Relaxed structures from a DFT study of CH3Cl adsorbed on Al-terminated θ-CuAl2(001)

They can include metastable forms and reference structures, such as a clean host or a free molecule. Learned potentials proposed many of the starting structures, and made any amorphous part.

A slab (Al64CClCu24H3), relaxed in rev-vdW-DF2 with the first 48 atoms held:
93
Lattice="12.0884 0 0 0 12.0884 0 0 0 27.5" pbc="T T F"
Al 3.979 0.957 6
Al 10.023 0.957 6
Al 0.957 2.065 6
Al 7.001 2.065 6
Al 5.088 3.979 6
Al 11.132 3.979 6
Al 2.065 5.088 6
Al 8.11 5.088 6
Al 3.979 7.001 6
Al 10.023 7.001 6
Al 0.957 8.11 6
Al 7.001 8.11 6
Al 5.088 10.023 6
Al 11.132 10.023 6
Al 2.065 11.132 6
Al 8.11 11.132 6
Cu 0 0 7.218
Cu 6.044 0 7.218
Cu 3.022 3.022 7.218
Cu 9.066 3.022 7.218
Cu 0 6.044 7.218
Cu 6.044 6.044 7.218
Cu 3.022 9.066 7.218
Cu 9.066 9.066 7.218
Al 2.065 0.957 8.435
Al 8.11 0.957 8.435
Al 5.088 2.065 8.435
Al 11.132 2.065 8.435
Al 0.957 3.979 8.435
Al 7.001 3.979 8.435
Al 3.979 5.088 8.435
Al 10.023 5.088 8.435
Al 2.065 7.001 8.435
Al 8.11 7.001 8.435
Al 5.088 8.11 8.435
Al 11.132 8.11 8.435
Al 0.957 10.023 8.435
Al 7.001 10.023 8.435
Al 3.979 11.132 8.435
Al 10.023 11.132 8.435
Cu 0 0 9.653
Cu 6.044 0 9.653
Cu 3.022 3.022 9.653
Cu 9.066 3.022 9.653
Cu 0 6.044 9.653
Cu 6.044 6.044 9.653
Cu 3.022 9.066 9.653
Cu 9.066 9.066 9.653
Al 3.969 0.948 10.817
Al 10.011 0.947 10.818
Al 0.946 2.084 10.817
Al 6.987 2.079 10.816
Al 5.095 3.972 10.824
Al 11.145 3.974 10.818
Al 2.077 5.101 10.807
Al 8.119 5.098 10.816
Al 3.965 6.989 10.807
Al 10.009 6.99 10.813
Al 0.945 8.122 10.822
Al 6.983 8.12 10.817
Al 5.093 10.01 10.818
Al 11.141 10.013 10.813
Al 2.077 11.146 10.812
Al 8.119 11.143 10.818
Cu 6.042 -0.001 12.124
Cu 12.085 0.015 12.123
Cu 3.023 3.025 12.124
Cu 9.068 3.024 12.124
Cu 6.042 6.043 12.123
Cu 0.004 6.061 12.127
Cu 3.006 9.063 12.126
Cu 9.052 9.069 12.123
Al 2.1 0.927 13.097
Al 8.141 0.925 13.099
Al 5.118 2.095 13.105
Al 11.173 2.118 13.096
Al 6.972 3.949 13.105
Al 0.944 3.977 13.11
Al 10.001 5.117 13.105
Al 3.914 5.152 13.074
Al 8.14 6.966 13.097
Al 5.091 8.124 13.107
Al 11.143 8.155 13.091
Al 0.913 10.014 13.09
Al 6.95 9.983 13.097
Al 3.949 11.154 13.105
Al 9.996 11.158 13.106
Al 2.063 7.005 13.157
Cl 1.551 7.541 15.836
H 2.665 5.478 16.257
H 3.742 6.9 16.52
C 2.746 6.481 16.689
H 2.481 6.486 17.75

A slab (Al64CClCu24H3), relaxed in rev-vdW-DF2 with the first 48 atoms held:
93
Lattice="12.0884 0 0 0 12.0884 0 0 0 27.5" pbc="T T F"
Al 3.979 0.957 6
Al 10.023 0.957 6
Al 0.957 2.065 6
Al 7.001 2.065 6
Al 5.088 3.979 6
Al 11.132 3.979 6
Al 2.065 5.088 6
Al 8.11 5.088 6
Al 3.979 7.001 6
Al 10.023 7.001 6
Al 0.957 8.11 6
Al 7.001 8.11 6
Al 5.088 10.023 6
Al 11.132 10.023 6
Al 2.065 11.132 6
Al 8.11 11.132 6
Cu 0 0 7.218
Cu 6.044 0 7.218
Cu 3.022 3.022 7.218
Cu 9.066 3.022 7.218
Cu 0 6.044 7.218
Cu 6.044 6.044 7.218
Cu 3.022 9.066 7.218
Cu 9.066 9.066 7.218
Al 2.065 0.957 8.435
Al 8.11 0.957 8.435
Al 5.088 2.065 8.435
Al 11.132 2.065 8.435
Al 0.957 3.979 8.435
Al 7.001 3.979 8.435
Al 3.979 5.088 8.435
Al 10.023 5.088 8.435
Al 2.065 7.001 8.435
Al 8.11 7.001 8.435
Al 5.088 8.11 8.435
Al 11.132 8.11 8.435
Al 0.957 10.023 8.435
Al 7.001 10.023 8.435
Al 3.979 11.132 8.435
Al 10.023 11.132 8.435
Cu 0 0 9.653
Cu 6.044 0 9.653
Cu 3.022 3.022 9.653
Cu 9.066 3.022 9.653
Cu 0 6.044 9.653
Cu 6.044 6.044 9.653
Cu 3.022 9.066 9.653
Cu 9.066 9.066 9.653
Al 3.973 0.945 10.817
Al 10.013 0.946 10.813
Al 0.947 2.077 10.818
Al 6.989 2.081 10.811
Al 5.097 3.971 10.817
Al 11.143 3.969 10.818
Al 2.079 5.102 10.816
Al 8.12 5.106 10.817
Al 3.972 6.994 10.824
Al 10.011 6.996 10.817
Al 0.947 8.12 10.816
Al 6.99 8.123 10.809
Al 5.102 10.011 10.808
Al 11.144 10.013 10.814
Al 2.082 11.143 10.817
Al 8.121 11.143 10.822
Cu 0.012 0.002 12.124
Cu 3.024 3.022 12.124
Cu 9.069 3.037 12.123
Cu -0.001 6.046 12.124
Cu 6.044 6.046 12.124
Cu 3.025 9.067 12.124
Cu 9.062 9.082 12.128
Cu 6.059 12.085 12.125
Al 2.112 0.921 13.098
Al 8.152 0.947 13.089
Al 5.116 2.087 13.105
Al 11.158 2.092 13.106
Al 0.925 3.947 13.099
Al 6.966 3.948 13.096
Al 3.949 5.118 13.105
Al 9.983 5.139 13.096
Al 2.095 6.973 13.105
Al 8.124 6.997 13.111
Al 11.153 8.138 13.105
Al 5.151 8.172 13.076
Al 0.926 9.987 13.097
Al 3.971 11.152 13.104
Al 10.01 11.175 13.094
Al 7.003 10.027 13.156
Cl 7.486 10.593 15.856
H 5.657 9.089 16.012
C 6.139 9.762 16.733
H 5.446 10.532 17.082
H 6.58 9.208 17.566

A slab (Al64CClCu24H3), relaxed in rev-vdW-DF2 with the first 48 atoms held:
93
Lattice="12.0884 0 0 0 12.0884 0 0 0 27.5" pbc="T T F"
Al 3.979 0.957 6
Al 10.023 0.957 6
Al 0.957 2.065 6
Al 7.001 2.065 6
Al 5.088 3.979 6
Al 11.132 3.979 6
Al 2.065 5.088 6
Al 8.11 5.088 6
Al 3.979 7.001 6
Al 10.023 7.001 6
Al 0.957 8.11 6
Al 7.001 8.11 6
Al 5.088 10.023 6
Al 11.132 10.023 6
Al 2.065 11.132 6
Al 8.11 11.132 6
Cu 0 0 7.218
Cu 6.044 0 7.218
Cu 3.022 3.022 7.218
Cu 9.066 3.022 7.218
Cu 0 6.044 7.218
Cu 6.044 6.044 7.218
Cu 3.022 9.066 7.218
Cu 9.066 9.066 7.218
Al 2.065 0.957 8.435
Al 8.11 0.957 8.435
Al 5.088 2.065 8.435
Al 11.132 2.065 8.435
Al 0.957 3.979 8.435
Al 7.001 3.979 8.435
Al 3.979 5.088 8.435
Al 10.023 5.088 8.435
Al 2.065 7.001 8.435
Al 8.11 7.001 8.435
Al 5.088 8.11 8.435
Al 11.132 8.11 8.435
Al 0.957 10.023 8.435
Al 7.001 10.023 8.435
Al 3.979 11.132 8.435
Al 10.023 11.132 8.435
Cu 0 0 9.653
Cu 6.044 0 9.653
Cu 3.022 3.022 9.653
Cu 9.066 3.022 9.653
Cu 0 6.044 9.653
Cu 6.044 6.044 9.653
Cu 3.022 9.066 9.653
Cu 9.066 9.066 9.653
Al 3.965 0.945 10.809
Al 10.009 0.945 10.812
Al 0.945 2.077 10.822
Al 6.983 2.076 10.817
Al 5.093 3.966 10.817
Al 11.142 3.969 10.814
Al 2.077 5.102 10.812
Al 8.119 5.099 10.818
Al 3.969 6.992 10.817
Al 10.011 6.991 10.818
Al 0.946 8.127 10.817
Al 6.987 8.123 10.816
Al 5.094 10.016 10.824
Al 11.144 10.018 10.817
Al 2.077 11.146 10.809
Al 8.118 11.142 10.817
Cu 0.004 0.015 12.126
Cu 6.042 0 12.124
Cu 3.007 3.019 12.126
Cu 9.053 3.025 12.123
Cu 6.043 6.044 12.124
Cu 12.086 6.058 12.123
Cu 3.022 9.069 12.124
Cu 9.066 9.068 12.124
Al 8.141 0.921 13.097
Al 5.093 2.082 13.109
Al 11.143 2.108 13.091
Al 6.951 3.94 13.097
Al 0.914 3.967 13.091
Al 3.95 5.109 13.105
Al 9.996 5.114 13.106
Al 2.101 6.97 13.097
Al 8.141 6.969 13.099
Al 5.116 8.139 13.105
Al 11.17 8.159 13.097
Al 0.939 10.018 13.108
Al 6.971 9.994 13.105
Al 3.915 11.196 13.075
Al 10.002 11.16 13.105
Al 2.061 0.962 13.156
Cl 1.529 1.499 15.851
H 3.202 11.91 16.012
C 2.604 0.362 16.759
H 1.964 11.767 17.324
H 3.238 0.961 17.419

A slab (Al64CClCu24H3), relaxed in rev-vdW-DF2 with the first 48 atoms held:
93
Lattice="12.0884 0 0 0 12.0884 0 0 0 27.5" pbc="T T F"
Al 3.979 0.957 6
Al 10.023 0.957 6
Al 0.957 2.065 6
Al 7.001 2.065 6
Al 5.088 3.979 6
Al 11.132 3.979 6
Al 2.065 5.088 6
Al 8.11 5.088 6
Al 3.979 7.001 6
Al 10.023 7.001 6
Al 0.957 8.11 6
Al 7.001 8.11 6
Al 5.088 10.023 6
Al 11.132 10.023 6
Al 2.065 11.132 6
Al 8.11 11.132 6
Cu 0 0 7.218
Cu 6.044 0 7.218
Cu 3.022 3.022 7.218
Cu 9.066 3.022 7.218
Cu 0 6.044 7.218
Cu 6.044 6.044 7.218
Cu 3.022 9.066 7.218
Cu 9.066 9.066 7.218
Al 2.065 0.957 8.435
Al 8.11 0.957 8.435
Al 5.088 2.065 8.435
Al 11.132 2.065 8.435
Al 0.957 3.979 8.435
Al 7.001 3.979 8.435
Al 3.979 5.088 8.435
Al 10.023 5.088 8.435
Al 2.065 7.001 8.435
Al 8.11 7.001 8.435
Al 5.088 8.11 8.435
Al 11.132 8.11 8.435
Al 0.957 10.023 8.435
Al 7.001 10.023 8.435
Al 3.979 11.132 8.435
Al 10.023 11.132 8.435
Cu 0 0 9.653
Cu 6.044 0 9.653
Cu 3.022 3.022 9.653
Cu 9.066 3.022 9.653
Cu 0 6.044 9.653
Cu 6.044 6.044 9.653
Cu 3.022 9.066 9.653
Cu 9.066 9.066 9.653
Al 3.968 0.947 10.816
Al 10.011 0.947 10.818
Al 0.946 2.083 10.817
Al 6.987 2.079 10.816
Al 5.094 3.972 10.825
Al 11.144 3.973 10.818
Al 2.077 5.102 10.808
Al 8.117 5.097 10.817
Al 3.965 6.99 10.808
Al 10.007 6.989 10.811
Al 0.944 8.121 10.822
Al 6.982 8.12 10.817
Al 5.092 10.01 10.818
Al 11.142 10.013 10.813
Al 2.075 11.145 10.814
Al 8.119 11.143 10.818
Cu 6.042 -0.001 12.124
Cu 12.086 0.013 12.124
Cu 3.022 3.025 12.124
Cu 9.066 3.024 12.124
Cu 6.041 6.044 12.124
Cu 0.002 6.06 12.124
Cu 3.006 9.062 12.128
Cu 9.051 9.069 12.123
Al 2.101 0.926 13.097
Al 8.141 0.925 13.099
Al 5.116 2.094 13.105
Al 11.169 2.114 13.098
Al 6.971 3.949 13.105
Al 0.939 3.973 13.106
Al 10.001 5.116 13.105
Al 3.914 5.153 13.074
Al 8.139 6.966 13.096
Al 5.089 8.122 13.112
Al 11.141 8.153 13.089
Al 0.912 10.011 13.093
Al 6.947 9.981 13.096
Al 3.95 11.154 13.105
Al 9.996 11.158 13.107
Al 2.058 7.005 13.156
Cl 1.489 7.483 15.851
H 3.196 5.842 16.032
C 2.442 6.222 16.733
H 1.749 5.43 17.034
H 2.903 6.707 17.598

A slab (Al64CClCu24H3), relaxed in rev-vdW-DF2 with the first 48 atoms held:
93
Lattice="12.0884 0 0 0 12.0884 0 0 0 27.5" pbc="T T F"
Al 3.979 0.957 6
Al 10.023 0.957 6
Al 0.957 2.065 6
Al 7.001 2.065 6
Al 5.088 3.979 6
Al 11.132 3.979 6
Al 2.065 5.088 6
Al 8.11 5.088 6
Al 3.979 7.001 6
Al 10.023 7.001 6
Al 0.957 8.11 6
Al 7.001 8.11 6
Al 5.088 10.023 6
Al 11.132 10.023 6
Al 2.065 11.132 6
Al 8.11 11.132 6
Cu 0 0 7.218
Cu 6.044 0 7.218
Cu 3.022 3.022 7.218
Cu 9.066 3.022 7.218
Cu 0 6.044 7.218
Cu 6.044 6.044 7.218
Cu 3.022 9.066 7.218
Cu 9.066 9.066 7.218
Al 2.065 0.957 8.435
Al 8.11 0.957 8.435
Al 5.088 2.065 8.435
Al 11.132 2.065 8.435
Al 0.957 3.979 8.435
Al 7.001 3.979 8.435
Al 3.979 5.088 8.435
Al 10.023 5.088 8.435
Al 2.065 7.001 8.435
Al 8.11 7.001 8.435
Al 5.088 8.11 8.435
Al 11.132 8.11 8.435
Al 0.957 10.023 8.435
Al 7.001 10.023 8.435
Al 3.979 11.132 8.435
Al 10.023 11.132 8.435
Cu 0 0 9.653
Cu 6.044 0 9.653
Cu 3.022 3.022 9.653
Cu 9.066 3.022 9.653
Cu 0 6.044 9.653
Cu 6.044 6.044 9.653
Cu 3.022 9.066 9.653
Cu 9.066 9.066 9.653
Al 3.965 0.943 10.816
Al 10.012 0.939 10.817
Al 0.947 2.074 10.817
Al 6.989 2.075 10.818
Al 5.097 3.967 10.818
Al 11.143 3.965 10.812
Al 2.071 5.1 10.817
Al 8.12 5.098 10.813
Al 3.961 6.99 10.817
Al 10.011 6.989 10.822
Al 0.943 8.121 10.809
Al 6.987 8.121 10.812
Al 5.096 10.013 10.817
Al 11.143 10.009 10.809
Al 2.072 11.139 10.824
Al 8.122 11.137 10.817
Cu 3.02 3.022 12.124
Cu 9.064 3.009 12.123
Cu 6.031 6.042 12.123
Cu 12.073 6.048 12.126
Cu 3.019 9.066 12.124
Cu 9.07 9.051 12.126
Cu 0 12.086 12.124
Cu 6.044 12.087 12.124
Al 2.094 0.927 13.105
Al 8.149 0.907 13.097
Al 5.119 2.097 13.099
Al 11.167 2.096 13.097
Al 0.928 3.957 13.105
Al 6.974 3.952 13.106
Al 3.929 5.126 13.097
Al 9.98 5.099 13.091
Al 2.071 6.984 13.108
Al 8.121 6.958 13.091
Al 5.119 8.145 13.097
Al 0.893 9.959 13.075
Al 6.98 9.995 13.105
Al 10.006 11.136 13.109
Al 3.949 11.161 13.105
Al 11.127 8.105 13.156
Cl 10.598 7.571 15.852
H 0.256 9.171 16.012
C 11.744 8.637 16.761
H 0.28 7.995 17.387
H 11.148 9.33 17.361
